Relaxed surfaces of CuAg5 (P4/mmm)

Miller indices refer to the conventional cell with roughly a = 2.9 Å, c = 11.8 Å. A slab's termination, or an adsorbate's site, needn't be the most stable one. Unless it was free, the lattice is the bulk crystal's, which may come from another functional.

A (001) slab (5 Ag and 1 Cu atoms), relaxed in r2SCAN with the first 2 atoms held:
6
Lattice="2.8727 0 0 0 2.8727 0 0 0 24.1828" pbc="T T F"
Ag 1.436 1.436 11.377
Cu 0 0 13.134
Ag 1.436 1.436 7.246
Ag 0 0 9.286
Ag 1.436 1.436 14.9
Ag 0 0 16.952

A (001) slab with H added as an adsorbate (20 Ag, 4 Cu and 1 H atoms), relaxed in r2SCAN with the first 16 atoms held:
25
Lattice="5.7454 0 0 0 5.7454 0 0 0 24.1828" pbc="T T F"
Ag 1.436 1.436 5.996
Ag 4.309 1.436 5.996
Ag 1.436 4.309 5.996
Ag 4.309 4.309 5.996
Ag 0 0 8.036
Ag 2.873 0 8.036
Ag 0 2.873 8.036
Ag 2.873 2.873 8.036
Ag 1.436 1.436 10.127
Ag 4.309 1.436 10.127
Ag 1.436 4.309 10.127
Ag 4.309 4.309 10.127
Cu 0 0 11.884
Cu 2.873 0 11.884
Cu 0 2.873 11.884
Cu 2.873 2.873 11.884
Ag 1.442 4.309 13.612
Ag 4.303 4.309 13.612
Ag 1.417 1.436 13.663
Ag 4.329 1.436 13.663
Ag 0 0.011 15.748
Ag 2.873 0.011 15.661
Ag 0 2.862 15.748
Ag 2.873 2.862 15.661
H 0 4.309 16.823

A (001) slab with H added as an adsorbate (20 Ag, 4 Cu and 1 H atoms), relaxed in r2SCAN with the first 16 atoms held:
25
Lattice="5.7454 0 0 0 5.7454 0 0 0 24.1828" pbc="T T F"
Ag 1.436 1.436 5.996
Ag 4.309 1.436 5.996
Ag 1.436 4.309 5.996
Ag 4.309 4.309 5.996
Ag 0 0 8.036
Ag 2.873 0 8.036
Ag 0 2.873 8.036
Ag 2.873 2.873 8.036
Ag 1.436 1.436 10.127
Ag 4.309 1.436 10.127
Ag 1.436 4.309 10.127
Ag 4.309 4.309 10.127
Cu 0 0 11.884
Cu 2.873 0 11.884
Cu 0 2.873 11.884
Cu 2.873 2.873 11.884
Ag 1.436 1.436 13.581
Ag 4.308 1.436 13.631
Ag 1.435 4.309 13.631
Ag 4.309 4.309 13.722
Ag 0.009 0.01 15.721
Ag 2.863 0.009 15.719
Ag 0.009 2.862 15.721
Ag 2.863 2.864 15.719
H 1.426 1.436 16.286

A (001) slab with H added as an adsorbate (20 Ag, 4 Cu and 1 H atoms), relaxed in r2SCAN with the first 16 atoms held:
25
Lattice="5.7454 0 0 0 5.7454 0 0 0 24.1828" pbc="T T F"
Ag 0 0 5.981
Ag 2.873 0 5.981
Ag 0 2.873 5.981
Ag 2.873 2.873 5.981
Ag 1.436 1.436 8.033
Ag 4.309 1.436 8.033
Ag 1.436 4.309 8.033
Ag 4.309 4.309 8.033
Cu 0 0 9.799
Cu 2.873 0 9.799
Cu 0 2.873 9.799
Cu 2.873 2.873 9.799
Ag 1.436 1.436 11.556
Ag 4.309 1.436 11.556
Ag 1.436 4.309 11.556
Ag 4.309 4.309 11.556
Ag 2.879 0 13.614
Ag 5.739 0 13.614
Ag 0.023 2.873 13.667
Ag 2.85 2.873 13.667
Ag 1.436 1.448 15.747
Ag 4.309 1.446 15.655
Ag 1.436 4.297 15.747
Ag 4.309 4.3 15.655
H 1.436 0 16.828

A (001) slab with H added as an adsorbate (20 Ag, 4 Cu and 1 H atoms), relaxed in r2SCAN with the first 16 atoms held:
25
Lattice="5.7454 0 0 0 5.7454 0 0 0 24.1828" pbc="T T F"
Ag 1.436 1.436 5.996
Ag 4.309 1.436 5.996
Ag 1.436 4.309 5.996
Ag 4.309 4.309 5.996
Ag 0 0 8.036
Ag 2.873 0 8.036
Ag 0 2.873 8.036
Ag 2.873 2.873 8.036
Ag 1.436 1.436 10.127
Ag 4.309 1.436 10.127
Ag 1.436 4.309 10.127
Ag 4.309 4.309 10.127
Cu 0 0 11.884
Cu 2.873 0 11.884
Cu 0 2.873 11.884
Cu 2.873 2.873 11.884
Ag 1.43 1.43 13.641
Ag 4.315 1.43 13.641
Ag 1.43 4.315 13.641
Ag 4.315 4.315 13.641
Ag 2.873 2.873 15.648
Ag 0 0 15.742
Ag 2.873 0 15.715
Ag 0 2.873 15.715
H 0 0 17.395

A (001) slab with CO added as an adsorbate (20 Ag, 1 C, 4 Cu and 1 O atoms), relaxed in r2SCAN with the first 16 atoms held:
26
Lattice="5.7454 0 0 0 5.7454 0 0 0 24.1828" pbc="T T F"
Ag 0 0 5.981
Ag 2.873 0 5.981
Ag 0 2.873 5.981
Ag 2.873 2.873 5.981
Ag 1.436 1.436 8.033
Ag 4.309 1.436 8.033
Ag 1.436 4.309 8.033
Ag 4.309 4.309 8.033
Cu 0 0 9.799
Cu 2.873 0 9.799
Cu 0 2.873 9.799
Cu 2.873 2.873 9.799
Ag 1.436 1.436 11.556
Ag 4.309 1.436 11.556
Ag 1.436 4.309 11.556
Ag 4.309 4.309 11.556
Ag 0.009 0.009 13.641
Ag 2.864 0.009 13.641
Ag 0.009 2.864 13.641
Ag 2.864 2.864 13.641
Ag 4.309 1.436 15.65
Ag 1.436 4.309 15.65
Ag 4.309 4.309 15.643
Ag 1.436 1.436 15.745
C 1.436 1.436 17.888
O 1.436 1.436 19.022

A (001) slab with CO added as an adsorbate (20 Ag, 1 C, 4 Cu and 1 O atoms), relaxed in r2SCAN with the first 16 atoms held:
26
Lattice="5.7454 0 0 0 5.7454 0 0 0 24.1828" pbc="T T F"
Ag 0 0 5.981
Ag 2.873 0 5.981
Ag 0 2.873 5.981
Ag 2.873 2.873 5.981
Ag 1.436 1.436 8.033
Ag 4.309 1.436 8.033
Ag 1.436 4.309 8.033
Ag 4.309 4.309 8.033
Cu 0 0 9.799
Cu 2.873 0 9.799
Cu 0 2.873 9.799
Cu 2.873 2.873 9.799
Ag 1.436 1.436 11.556
Ag 4.309 1.436 11.556
Ag 1.436 4.309 11.556
Ag 4.309 4.309 11.556
Ag 0 2.876 13.624
Ag 0 5.741 13.625
Ag 2.873 2.892 13.655
Ag 2.873 5.726 13.655
Ag 1.453 1.436 15.648
Ag 4.292 1.436 15.648
Ag 1.473 4.309 15.748
Ag 4.273 4.309 15.748
C 0 4.299 17.479
O 0 4.291 18.623

A (001) slab with CO added as an adsorbate (20 Ag, 1 C, 4 Cu and 1 O atoms), relaxed in r2SCAN with the first 16 atoms held:
26
Lattice="5.7454 0 0 0 5.7454 0 0 0 24.1828" pbc="T T F"
Ag 1.436 1.436 5.996
Ag 4.309 1.436 5.996
Ag 1.436 4.309 5.996
Ag 4.309 4.309 5.996
Ag 0 0 8.036
Ag 2.873 0 8.036
Ag 0 2.873 8.036
Ag 2.873 2.873 8.036
Ag 1.436 1.436 10.127
Ag 4.309 1.436 10.127
Ag 1.436 4.309 10.127
Ag 4.309 4.309 10.127
Cu 0 0 11.884
Cu 2.873 0 11.884
Cu 0 2.873 11.884
Cu 2.873 2.873 11.884
Ag 1.437 1.434 13.619
Ag 1.437 4.312 13.619
Ag 4.31 1.419 13.652
Ag 4.31 4.327 13.652
Ag 2.911 0 15.747
Ag 5.707 0 15.748
Ag 2.891 2.873 15.657
Ag 5.729 2.873 15.657
C 1.434 0 17.459
O 1.438 0 18.604
